Relaxed surfaces of SiCo3 (Pmmm)

Miller indices refer to the conventional cell with roughly a = 3.9 Å, b = 5.5 Å, c = 23.5 Å. A slab's termination, or an adsorbate's site, needn't be the most stable one. Unless it was free, the lattice is the bulk crystal's, which may come from another functional.

A (001) slab (36 Co and 12 Si atoms, net moment 53 μB), relaxed in r2SCAN with the first 24 atoms held:
48
Lattice="3.8986 0 0 0 5.5929 0 0 0 35.6031" pbc="T T F"
Si 1.949 2.796 12.829
Co 1.949 0 12.884
Co 0 1.399 12.881
Co 0 4.194 12.881
Si 0 0 14.824
Co 1.949 1.41 14.826
Co 0 2.796 14.822
Co 1.949 4.182 14.826
Co 1.949 0 16.768
Co 0 1.399 16.769
Si 1.949 2.796 16.808
Co 0 4.194 16.769
Si 0 0 18.732
Co 1.949 1.389 18.732
Co 0 2.796 18.732
Co 1.949 4.204 18.732
Co 1.949 0 20.696
Co 0 1.399 20.695
Si 1.949 2.796 20.657
Co 0 4.194 20.695
Si 0 0 22.641
Co 1.949 1.41 22.639
Co 0 2.796 22.643
Co 1.949 4.182 22.639
Si 0 2.796 6.911
Co 0 0 7.084
Co 1.949 1.491 7.064
Co 1.949 4.102 7.064
Co 1.949 0 8.827
Co 0 1.448 8.97
Si 1.949 2.796 9.02
Co 0 4.145 8.97
Si 0 0 10.915
Co 1.949 1.375 10.901
Co 0 2.796 10.939
Co 1.949 4.218 10.901
Co 1.949 0 24.586
Co 0 1.408 24.597
Si 1.949 2.796 24.599
Co 0 4.185 24.597
Si 0 0 26.543
Co 1.949 1.413 26.533
Co 1.949 4.18 26.533
Co 0 2.796 26.595
Co 1.949 0 28.497
Co 0 1.384 28.456
Si 1.949 2.796 28.526
Co 0 4.209 28.456

A (011) slab (72 Co and 24 Si atoms, net moment 110.1 μB), relaxed in r2SCAN with the first 36 atoms held:
96
Lattice="3.8986 0 0 0 24.1027 0 0 0 24.9059" pbc="T T F"
Co 0 9.546 10.64
Co 0 15.583 10.637
Si 0 21.593 10.641
Co 0 3.516 10.675
Si 1.949 7.607 11.103
Co 1.949 13.676 11.102
Co 1.949 19.687 11.096
Co 1.949 1.646 11.193
Co 0 5.764 11.542
Co 0 11.764 11.548
Si 0 17.8 11.546
Co 0 23.846 11.575
Si 1.949 3.922 11.982
Co 1.949 9.871 11.987
Co 1.949 15.909 11.997
Co 1.949 21.933 11.969
Si 0 1.947 12.453
Co 0 7.982 12.45
Si 0 13.998 12.453
Co 0 20.014 12.456
Co 1.949 6.063 12.936
Co 1.949 12.088 12.909
Co 1.949 18.125 12.918
Si 1.949 24.074 12.924
Co 0 4.15 13.331
Si 0 10.196 13.36
Co 0 16.232 13.358
Co 0 22.233 13.363
Co 1.949 2.247 13.712
Co 1.949 8.31 13.81
Co 1.949 14.32 13.804
Si 1.949 20.389 13.803
Co 0 0.377 14.231
Si 0 6.403 14.265
Co 0 12.413 14.269
Co 0 18.451 14.266
Si 0 0.752 7.117
Co 0 6.683 7.118
Co 1.949 10.515 7.531
Co 1.949 4.749 7.624
Co 1.949 16.835 7.619
Si 1.949 22.633 7.556
Co 0 20.916 7.793
Co 0 2.973 7.91
Si 0 8.893 7.96
Co 0 15.035 8.001
Co 1.949 0.829 8.149
Co 1.949 7.038 8.211
Co 1.949 12.817 8.379
Si 1.949 19.068 8.446
Co 0 17.287 8.692
Co 0 11.163 8.807
Co 0 23.135 8.792
Si 0 5.135 8.862
Co 1.949 3.056 9.239
Si 1.949 15.223 9.277
Co 1.949 21.25 9.349
Co 1.949 9.159 9.361
Co 0 13.368 9.608
Co 0 1.295 9.671
Co 0 7.323 9.772
Co 0 19.389 9.767
Co 1.949 23.605 10.129
Co 1.949 5.42 10.191
Si 1.949 11.426 10.223
Co 1.949 17.473 10.236
Co 1.949 10.549 14.66
Si 1.949 16.502 14.747
Co 1.949 22.546 14.712
Co 1.949 4.438 14.784
Co 0 20.654 15.133
Co 0 2.607 15.237
Co 0 8.608 15.181
Co 0 14.643 15.197
Co 1.949 6.818 15.606
Si 1.949 12.83 15.63
Co 1.949 18.79 15.581
Co 1.949 0.745 15.672
Si 0 22.849 16.025
Co 0 4.808 16.096
Co 0 16.924 16.083
Co 0 10.75 16.189
Si 1.949 9.024 16.453
Co 1.949 2.901 16.585
Co 1.949 15.037 16.568
Co 1.949 20.927 16.682
Co 0 0.913 16.912
Co 0 13.003 16.931
Si 0 19.117 16.949
Co 0 6.945 17.039
Si 1.949 5.235 17.256
Co 1.949 11.225 17.28
Co 1.949 23.205 17.307
Co 1.949 17.365 17.457
Si 0 15.244 17.638
Co 0 21.312 17.771

A (010) slab (72 Co and 24 Si atoms, net moment 109.8 μB), relaxed in r2SCAN with the first 48 atoms held:
96
Lattice="3.8986 0 0 0 23.4448 0 0 0 23.911" pbc="T T F"
Co 0 0 9.806
Co 1.949 1.862 9.806
Si 0 3.915 9.806
Co 1.949 5.874 9.806
Si 0 7.814 9.806
Co 1.949 9.758 9.806
Si 0 11.722 9.806
Co 1.949 13.686 9.806
Si 0 15.631 9.806
Co 1.949 17.57 9.806
Si 0 19.53 9.806
Co 1.949 21.583 9.806
Co 0 1.939 11.238
Co 1.949 3.892 11.177
Co 0 5.871 11.205
Co 1.949 7.816 11.217
Co 0 9.759 11.205
Co 1.949 11.722 11.196
Co 0 13.685 11.205
Co 1.949 15.629 11.217
Co 0 17.574 11.205
Co 1.949 19.553 11.177
Co 0 21.506 11.238
Co 1.949 0 11.308
Si 0 0 12.603
Si 1.949 2.031 12.603
Co 0 3.924 12.603
Si 1.949 5.819 12.603
Co 0 7.812 12.603
Si 1.949 9.798 12.603
Co 0 11.722 12.603
Si 1.949 13.647 12.603
Co 0 15.633 12.603
Si 1.949 17.626 12.603
Co 0 19.521 12.603
Si 1.949 21.414 12.603
Co 1.949 0 13.898
Co 0 1.939 13.968
Co 1.949 3.892 14.028
Co 0 5.871 14.001
Co 1.949 7.816 13.989
Co 0 9.759 14.001
Co 1.949 11.722 14.01
Co 0 13.685 14.001
Co 1.949 15.629 13.989
Co 0 17.574 14.001
Co 1.949 19.553 14.028
Co 0 21.506 13.968
Co 0 3.902 6.901
Co 0 19.543 6.901
Si 0 0 7.012
Co 0 7.901 6.971
Co 0 11.722 6.982
Co 0 15.543 6.971
Si 1.949 2.169 7.081
Si 1.949 21.276 7.081
Si 1.949 5.754 7.181
Si 1.949 9.739 7.171
Si 1.949 13.705 7.171
Si 1.949 17.691 7.181
Co 1.949 0 8.035
Co 0 1.959 8.389
Co 0 5.879 8.403
Co 1.949 7.772 8.387
Co 0 9.778 8.418
Co 1.949 11.722 8.392
Co 0 13.667 8.418
Co 1.949 15.673 8.387
Co 0 17.565 8.403
Co 0 21.485 8.389
Co 1.949 3.898 8.507
Co 1.949 19.546 8.507
Si 0 3.928 15.357
Si 0 7.812 15.398
Si 0 11.722 15.385
Si 0 15.633 15.398
Si 0 19.517 15.357
Co 0 0 15.5
Co 1.949 1.895 15.471
Co 1.949 5.842 15.548
Co 1.949 9.766 15.531
Co 1.949 13.679 15.531
Co 1.949 17.603 15.548
Co 1.949 21.55 15.471
Co 0 2.056 16.741
Co 1.949 3.837 16.711
Co 0 5.849 16.729
Co 1.949 7.807 16.713
Co 0 9.769 16.715
Co 1.949 11.722 16.714
Co 0 13.676 16.715
Co 1.949 15.637 16.713
Co 0 17.596 16.729
Co 1.949 19.608 16.711
Co 0 21.388 16.741
Co 1.949 0 16.784
